Relaxed point defects in MgZnSi2As4 (I-4)

Each is one defect in a periodic cell, named by the atoms that it adds and removes. Nearby atoms may have rearranged, and its site needn't be the most stable one. Unless it was free, the lattice is the bulk crystal's, which may come from another functional.

Cr in place of one Si atom (As24CrMg6Si11Zn6, charge +2, atomic moments summing to 1.9 μB), relaxed in r2SCAN:
48
Lattice="2.8709 -8.6128 -5.4479 2.8709 8.6128 -5.4479 8.6128 -2.8709 5.4479" pbc="T T T"
Zn 5.737 -2.916 -8.211
As 7.1 -1.239 -6.913
As 4.356 1.257 -6.903
As 4.353 -4.429 -6.844
Mg 8.546 -2.863 -5.456
Mg 2.893 2.854 -5.478
Si 5.737 -5.729 -5.423
Mg 2.894 -2.823 -5.437
Cr 5.712 -0.035 -5.445
Mg 8.631 2.804 -5.402
Si 5.758 5.732 -5.439
As 4.431 -7.13 -4.066
As 12.765 -4.331 -4.059
As 10.167 -1.379 -4.108
As 4.444 4.348 -4.069
As 7.035 -4.351 -4.029
As 4.509 -1.402 -3.966
As 6.961 1.368 -4.027
Si 5.774 -8.599 -2.748
Zn 2.87 -5.716 -2.736
Zn 8.633 -5.738 -2.731
Si 5.744 -2.936 -2.651
Si 11.439 -2.86 -2.746
Zn 2.833 -0.016 -2.703
Zn 8.633 -0.018 -2.721
Si 5.732 2.89 -2.685
Zn 8.624 5.73 -2.723
As 9.99 -9.895 -1.419
As 7.254 -7.31 -1.411
As 10.004 -4.171 -1.399
As 1.481 -1.588 -1.388
As 7.246 -1.592 -1.401
As 4.226 1.591 -1.401
As 9.996 1.577 -1.419
As 7.214 4.201 -1.383
As 4.267 -4.228 -1.338
Si 8.633 -8.597 0.006
Si 8.623 -2.888 0.013
Mg 5.758 -0.006 -0.038
Si 8.613 2.861 0.007
As 9.933 -7.2 1.399
As 7.314 -4.272 1.404
As 4.19 -1.463 1.373
As 9.922 -1.472 1.388
As 7.307 1.473 1.375
Si 8.622 -5.747 2.722
Si 8.627 0.003 2.728
Mg 8.614 -2.884 5.439

Cr in place of one Si atom (As24CrMg6Si11Zn6, atomic moments summing to 2 μB), relaxed in r2SCAN:
48
Lattice="2.8709 -8.6128 -5.4479 2.8709 8.6128 -5.4479 8.6128 -2.8709 5.4479" pbc="T T T"
Zn 5.72 -2.873 -8.17
Zn 5.717 2.872 -8.125
As 7.162 -1.331 -6.87
As 4.335 -4.441 -6.846
As 4.349 1.266 -6.811
Mg 2.874 -8.604 -5.451
Mg 8.634 -2.934 -5.501
Si 5.762 -0.062 -5.462
Si 5.697 -5.75 -5.427
Si 11.476 0.005 -5.445
Mg 2.909 2.876 -5.397
Mg 8.574 2.859 -5.388
As 7.037 -4.363 -4.065
As 4.444 -1.428 -4.057
As 10.193 -1.434 -4.08
As 4.488 4.422 -4.055
As 4.408 -7.128 -4.02
As 12.798 -4.345 -4.045
As 7.028 1.295 -4.031
Cr 5.739 2.857 -2.764
Si 5.741 -8.601 -2.729
Zn 8.596 -5.748 -2.721
Si 5.751 -2.893 -2.73
Si 11.487 -2.883 -2.716
Zn 2.88 -0.014 -2.75
Zn 8.672 -0.042 -2.73
Si 11.48 2.875 -2.721
As 10.008 -9.892 -1.388
As 7.205 -7.302 -1.373
As 4.263 -4.163 -1.38
As 9.996 -4.172 -1.397
As 7.228 -1.585 -1.406
As 1.478 -1.547 -1.419
As 4.202 1.616 -1.419
As 10.028 1.558 -1.385
As 7.283 4.121 -1.447
Mg 5.748 0.047 -0.074
Mg 11.455 -5.755 0.004
Si 8.609 -2.875 -0.002
Si 2.882 -2.817 -0.025
Si 8.642 2.87 0.011
As 9.896 -7.228 1.419
As 7.312 -4.257 1.404
As 9.901 -1.472 1.397
As 4.195 -1.425 1.376
As 7.309 1.49 1.385
Zn 5.751 -2.822 2.718
Si 8.601 0.006 2.712

Cr in place of one Si atom (As24CrMg6Si11Zn6, charge -2, atomic moments summing to 3.2 μB), relaxed in r2SCAN:
48
Lattice="2.8709 -8.6128 -5.4479 2.8709 8.6128 -5.4479 8.6128 -2.8709 5.4479" pbc="T T T"
Zn 5.775 -2.859 -8.211
Si 8.615 -0.001 -8.159
Zn 5.694 2.869 -8.065
As 4.339 -4.411 -6.862
As 7.187 -1.36 -6.85
As 4.361 1.235 -6.755
Si 5.641 -5.813 -5.455
Mg 8.685 -2.976 -5.507
Mg 2.87 -8.6 -5.441
Si 5.834 -0.071 -5.415
Mg 8.545 2.821 -5.375
Mg 2.956 2.906 -5.377
Si 5.701 5.797 -5.426
As 6.996 -4.384 -4.106
As 4.434 -1.429 -4.066
As 10.22 -1.438 -4.068
As 4.371 -7.13 -3.964
As 12.818 -4.342 -4.018
As 7.069 1.273 -4.011
As 4.466 4.44 -4.034
Zn 8.603 -5.75 -2.783
Zn 8.655 -0.053 -2.768
Si 5.718 -2.912 -2.743
Si 11.517 -2.879 -2.712
Zn 2.809 -0.05 -2.744
Si 11.45 2.857 -2.719
Cr 5.74 2.856 -2.637
As 10.057 -9.845 -1.4
As 7.225 -7.289 -1.389
As 9.985 -4.164 -1.422
As 1.435 -1.569 -1.425
As 7.202 -1.594 -1.424
As 4.073 1.537 -1.431
As 10.034 1.515 -1.388
As 7.398 4.222 -1.441
As 4.244 -4.149 -1.343
Mg 5.702 0.078 -0.119
Si 8.614 -8.607 -0.003
Mg 11.447 -5.748 -0.014
Si 8.59 -2.871 -0.025
Si 8.688 2.926 -0.039
As 7.332 1.512 1.314
As 9.902 -7.228 1.424
As 7.302 -4.256 1.385
As 9.895 -1.463 1.363
As 4.199 -1.413 1.379
Zn 5.8 -2.78 2.743
Si 8.62 0.052 2.679

Cr in place of one Si atom (As24CrMg6Si11Zn6, charge -4, atomic moments summing to 3.3 μB), relaxed in r2SCAN:
48
Lattice="2.8709 -8.6128 -5.4479 2.8709 8.6128 -5.4479 8.6128 -2.8709 5.4479" pbc="T T T"
Mg 5.749 0.017 -10.851
Zn 5.847 -2.939 -8.23
Zn 5.671 2.87 -8.069
As 4.353 -4.435 -6.85
As 7.208 -1.384 -6.86
As 4.348 1.23 -6.763
Mg 8.69 -2.954 -5.45
Si 5.857 -0.061 -5.459
Mg 2.903 2.935 -5.474
Si 5.639 -5.847 -5.424
Mg 8.568 2.839 -5.423
As 6.997 -4.396 -4.092
As 4.439 -1.384 -4.07
As 7.058 1.321 -4.091
As 4.468 4.376 -4.146
As 12.853 -4.371 -3.973
As 10.227 -1.402 -4.034
As 4.351 -7.115 -3.904
Zn 8.602 -5.757 -2.783
Si 5.704 -2.91 -2.767
Zn 8.591 -0.007 -2.805
Si 5.771 -8.636 -2.737
Si 11.525 -2.884 -2.724
Zn 2.829 0.01 -2.748
Si 11.437 2.885 -2.747
Zn 8.638 5.772 -2.669
Cr 5.728 2.842 -2.645
As 10.063 -9.875 -1.389
As 7.25 -7.314 -1.38
As 9.985 -4.163 -1.415
As 4.24 -4.138 -1.361
As 7.191 -1.578 -1.438
As 1.429 -1.526 -1.448
As 9.975 1.567 -1.422
As 7.349 4.213 -1.368
As 4.093 1.516 -1.343
Mg 5.695 0.059 -0.06
Si 8.654 -8.608 0.011
Mg 11.471 -5.743 -0.007
Si 8.582 -2.854 -0.029
Si 2.809 -2.818 -0.012
Si 8.672 2.958 -0.005
As 9.917 -1.455 1.342
As 7.334 1.513 1.344
As 7.282 -4.226 1.39
As 4.215 -1.489 1.403
As 9.93 -7.218 1.451
Si 8.625 0.03 2.682

Cr in place of one Si atom (As24CrMg6Si11Zn6, charge -3, atomic moments summing to 3.6 μB), relaxed in r2SCAN:
48
Lattice="2.8709 -8.6128 -5.4479 2.8709 8.6128 -5.4479 8.6128 -2.8709 5.4479" pbc="T T T"
Mg 5.745 0.007 -10.877
Zn 5.83 -2.913 -8.22
Si 8.624 -0.023 -8.162
Zn 5.685 2.871 -8.054
As 7.206 -1.39 -6.852
As 4.35 -4.42 -6.843
As 4.36 1.227 -6.756
Mg 8.695 -2.968 -5.46
Si 5.661 5.799 -5.451
Si 5.65 -5.838 -5.436
Si 5.856 -0.076 -5.443
Mg 8.553 2.823 -5.414
Mg 2.927 2.927 -5.444
As 6.987 -4.381 -4.095
As 4.438 -1.405 -4.069
As 7.072 1.289 -4.077
As 4.464 4.393 -4.117
As 12.854 -4.36 -3.978
As 10.226 -1.418 -4.036
As 4.364 -7.136 -3.936
Zn 8.606 -5.752 -2.785
Zn 8.619 -0.021 -2.789
Si 5.712 -2.901 -2.745
Si 11.528 -2.884 -2.716
Zn 2.828 0.011 -2.742
Cr 5.754 2.84 -2.663
Si 11.441 2.866 -2.72
As 1.437 -1.531 -1.461
As 10.054 -9.865 -1.402
As 7.243 -7.305 -1.395
As 9.979 -4.156 -1.421
As 4.237 -4.133 -1.35
As 7.199 -1.578 -1.425
As 4.092 1.543 -1.378
As 9.99 1.546 -1.403
As 7.363 4.203 -1.37
Mg 5.692 0.086 -0.097
Si 8.629 -8.615 0.004
Mg 11.456 -5.736 -0.015
Si 8.58 -2.858 -0.021
Si 8.683 2.952 -0.002
As 9.9 -1.445 1.344
As 7.338 1.505 1.33
As 9.909 -7.218 1.427
As 7.29 -4.255 1.38
As 4.196 -1.447 1.373
Si 8.626 0.05 2.692
Zn 5.757 -2.831 2.775

Cr in place of one Si atom (As24CrMg6Si11Zn6, charge -1, atomic moments summing to 2.6 μB), relaxed in r2SCAN:
48
Lattice="2.8709 -8.6128 -5.4479 2.8709 8.6128 -5.4479 8.6128 -2.8709 5.4479" pbc="T T T"
Zn 5.793 -2.9 -8.191
Zn 5.711 2.872 -8.1
As 4.348 -4.425 -6.858
As 7.172 -1.336 -6.848
As 4.348 1.258 -6.791
Si 5.677 -5.799 -5.456
Mg 8.667 -2.95 -5.508
Mg 2.869 -8.597 -5.439
Si 5.776 -0.06 -5.435
Mg 8.557 2.849 -5.376
Mg 2.926 2.894 -5.392
As 7.021 -4.38 -4.1
As 4.43 -1.44 -4.067
As 10.199 -1.43 -4.069
As 4.518 4.372 -4.051
As 4.394 -7.127 -3.992
As 12.831 -4.354 -4.012
As 7.009 1.326 -4.03
Zn 8.604 -5.747 -2.759
Zn 8.625 -0.028 -2.759
Si 5.743 -8.599 -2.711
Si 5.734 -2.908 -2.747
Si 11.504 -2.884 -2.716
Zn 2.796 -0.083 -2.749
Si 11.455 2.858 -2.712
Cr 5.76 2.857 -2.597
As 4.089 1.524 -1.465
As 7.4 4.223 -1.464
As 10.053 -9.842 -1.385
As 7.218 -7.283 -1.378
As 4.259 -4.159 -1.367
As 9.991 -4.169 -1.412
As 1.434 -1.583 -1.396
As 7.21 -1.595 -1.422
As 10.01 1.535 -1.388
Mg 5.715 0.063 -0.109
Si 8.607 -8.601 0.002
Mg 11.448 -5.762 -0.011
Si 8.596 -2.875 -0.019
Si 2.866 -2.83 0.008
Si 8.671 2.917 -0.01
As 7.318 1.506 1.334
As 9.895 -7.228 1.427
As 7.307 -4.25 1.403
As 9.895 -1.473 1.375
As 4.193 -1.408 1.378
Zn 5.81 -2.749 2.73
Si 8.619 0.041 2.685

Cr in place of one Si atom (As24CrMg6Si11Zn6, charge +1, atomic moments summing to 1.4 μB), relaxed in r2SCAN:
48
Lattice="2.8709 -8.6128 -5.4479 2.8709 8.6128 -5.4479 8.6128 -2.8709 5.4479" pbc="T T T"
Zn 5.692 -2.867 -8.174
Zn 5.715 2.866 -8.134
As 4.338 -4.44 -6.856
As 7.155 -1.33 -6.891
As 4.34 1.277 -6.808
Mg 8.631 -2.937 -5.539
Si 5.745 -0.079 -5.477
Si 5.688 -5.736 -5.419
Si 11.47 0.009 -5.441
Mg 2.913 2.877 -5.361
Mg 8.569 2.854 -5.355
As 7.055 -4.362 -4.08
As 4.45 -1.442 -4.051
As 10.185 -1.449 -4.099
As 4.405 -7.124 -4.025
As 12.792 -4.33 -4.046
As 6.98 1.266 -3.992
As 4.535 4.441 -4.02
Zn 2.876 -0.048 -2.758
Cr 5.743 2.856 -2.762
Si 5.735 -8.586 -2.731
Zn 8.584 -5.754 -2.713
Si 5.77 -2.908 -2.728
Si 11.472 -2.88 -2.708
Zn 8.706 -0.051 -2.717
As 4.186 1.652 -1.453
As 7.31 4.089 -1.496
As 10.007 -9.878 -1.378
As 7.189 -7.299 -1.358
As 4.269 -4.176 -1.383
As 9.991 -4.181 -1.395
As 7.237 -1.587 -1.409
As 1.478 -1.549 -1.408
As 10.039 1.56 -1.376
Mg 5.754 0.052 -0.1
Mg 11.485 -11.47 -0.005
Mg 11.45 -5.761 0.005
Si 8.616 -2.878 0.007
Si 2.903 -2.81 -0.041
Si 8.644 2.866 0.025
As 9.893 -7.23 1.423
As 7.314 -4.256 1.415
As 9.9 -1.475 1.413
As 4.193 -1.408 1.369
As 7.3 1.491 1.382
Si 8.619 -5.738 2.734
Zn 5.77 -2.776 2.696
Si 8.594 0.007 2.717

One interstitial H atom (As24HMg6Si12Zn6, charge +1), loosely relaxed in r2SCAN:
49
Lattice="2.8709 -8.6128 -5.4479 2.8709 8.6128 -5.4479 8.6128 -2.8709 5.4479" pbc="T T T"
Zn 5.684 -2.865 -8.174
Si 8.585 0.001 -8.172
As 7.094 -1.295 -6.853
As 4.283 1.303 -6.89
As 4.329 -4.444 -6.834
Mg 8.546 -2.89 -5.468
Si 5.616 -0.047 -5.528
Si 5.703 -5.745 -5.436
As 6.804 1.562 -4.203
As 12.758 -4.369 -4.075
As 10.207 -1.466 -4.125
As 4.391 4.406 -4.065
As 4.418 -7.141 -4.043
As 7.018 -4.367 -4.042
As 4.412 -1.404 -4.03
H 7.267 0.516 -3.171
Si 11.462 -2.919 -2.752
Zn 8.588 -5.753 -2.714
Zn 2.869 -5.736 -2.725
Si 5.735 -2.889 -2.73
Zn 2.841 0.013 -2.73
Si 5.616 2.966 -2.676
Zn 8.95 -0.256 -2.477
As 10.006 -9.914 -1.395
As 7.209 -7.336 -1.389
As 4.259 -4.177 -1.369
As 9.984 -4.183 -1.395
As 1.478 -1.568 -1.396
As 7.199 -1.587 -1.36
As 4.224 1.574 -1.381
As 10.009 1.613 -1.383
As 7.201 4.182 -1.409
Si 8.622 -8.615 -0.013
Mg 11.458 -5.753 0.006
Mg 5.817 -5.72 0.001
Si 2.865 -2.855 -0.002
Si 8.619 -2.882 0.014
Mg 5.716 0.012 0.017
Mg 11.471 0.009 0.012
Si 8.557 2.861 0
Mg 11.472 5.732 0.001
As 9.893 -7.228 1.409
As 7.321 -4.246 1.428
As 4.147 -1.469 1.407
As 9.898 -1.464 1.397
As 7.29 1.471 1.408
Si 8.624 -5.734 2.72
Zn 5.729 -2.845 2.722
Si 8.601 0.001 2.727

One interstitial H atom (As24HMg6Si12Zn6, charge -1), loosely relaxed in r2SCAN:
49
Lattice="2.8709 -8.6128 -5.4479 2.8709 8.6128 -5.4479 8.6128 -2.8709 5.4479" pbc="T T T"
Mg 5.766 0.03 -10.842
Si 8.583 0.027 -8.155
Zn 5.638 -2.934 -8.072
As 4.229 -4.614 -6.956
As 7.095 -1.284 -6.835
As 4.337 1.327 -6.828
Si 5.699 -5.706 -5.506
Mg 2.943 -2.953 -5.513
Mg 8.592 -2.836 -5.431
Si 5.723 0.017 -5.434
Si 11.46 0.024 -5.402
Mg 2.863 2.912 -5.422
Mg 8.612 2.907 -5.409
Si 5.73 5.764 -5.409
As 7.006 -4.326 -4.063
As 4.421 -1.396 -4.055
As 4.453 -7.089 -4.032
As 12.798 -4.314 -4.021
As 10.159 -1.364 -4.013
As 7.021 1.414 -4.033
As 4.428 4.377 -4.006
Zn 2.862 -5.711 -2.716
Zn 8.555 -5.683 -2.712
Si 5.739 -2.855 -2.728
Si 11.47 -2.857 -2.71
Zn 2.895 0.011 -2.709
Zn 8.596 0.035 -2.697
Si 5.703 2.86 -2.697
Zn 8.561 5.775 -2.666
As 7.203 -7.299 -1.366
As 10.024 -4.204 -1.389
As 4.258 -4.136 -1.366
As 7.249 -1.588 -1.404
As 1.48 -1.548 -1.367
As 9.99 1.619 -1.368
As 7.177 4.184 -1.393
As 9.929 -9.954 -1.272
As 4.279 1.539 -1.345
Si 8.654 -2.893 -0.01
Si 8.607 2.949 0.009
Mg 5.834 -0.025 0.072
As 9.898 -7.175 1.417
As 7.314 -4.216 1.433
As 9.953 -1.514 1.37
As 4.148 -1.437 1.426
As 7.257 1.636 1.363
H 7.234 -1.069 1.477
Si 8.21 -0.295 2.378
Si 8.605 -5.704 2.744

One interstitial H atom (As24HMg6Si12Zn6, atomic moments summing to 0.5 μB), loosely relaxed in r2SCAN:
49
Lattice="2.8709 -8.6128 -5.4479 2.8709 8.6128 -5.4479 8.6128 -2.8709 5.4479" pbc="T T T"
Zn 5.666 -2.917 -8.082
Si 8.575 0.022 -8.143
Zn 5.719 2.907 -8.147
As 4.29 -4.631 -6.975
As 7.096 -1.291 -6.829
As 4.333 1.32 -6.826
Mg 2.942 -2.961 -5.517
Mg 2.897 -8.586 -5.403
Si 5.711 -5.701 -5.438
Mg 8.597 -2.836 -5.429
Si 5.721 0.018 -5.435
Si 11.452 0.021 -5.393
Mg 8.608 2.901 -5.41
Si 5.731 5.758 -5.416
As 4.424 -1.404 -4.066
As 4.435 -7.091 -4.015
As 7.014 -4.305 -4.037
As 12.789 -4.316 -4.023
As 10.154 -1.369 -4.009
As 7.016 1.412 -4.034
As 4.422 4.374 -4.015
Zn 8.533 -5.687 -2.692
Si 11.466 -2.856 -2.707
Si 5.73 -2.847 -2.709
Zn 2.884 -0.017 -2.705
Zn 8.59 0.037 -2.705
Si 5.711 2.866 -2.697
Zn 8.551 5.773 -2.68
As 7.198 -7.309 -1.363
As 10.027 -4.211 -1.39
As 4.258 -4.144 -1.365
As 1.473 -1.553 -1.368
As 7.257 -1.585 -1.402
As 9.995 1.615 -1.391
As 7.177 4.192 -1.397
As 9.916 -9.949 -1.294
As 4.259 1.557 -1.349
Si 8.65 -2.903 -0.012
Mg 11.474 0.046 0.01
Si 8.62 2.95 -0.02
Mg 5.837 -0.037 0.09
As 9.904 -7.183 1.407
As 7.305 -4.216 1.425
As 9.958 -1.52 1.358
As 4.131 -1.433 1.422
H 7.25 -1.039 1.449
As 7.279 1.67 1.395
Si 8.219 -0.282 2.386
Si 8.607 -5.7 2.731
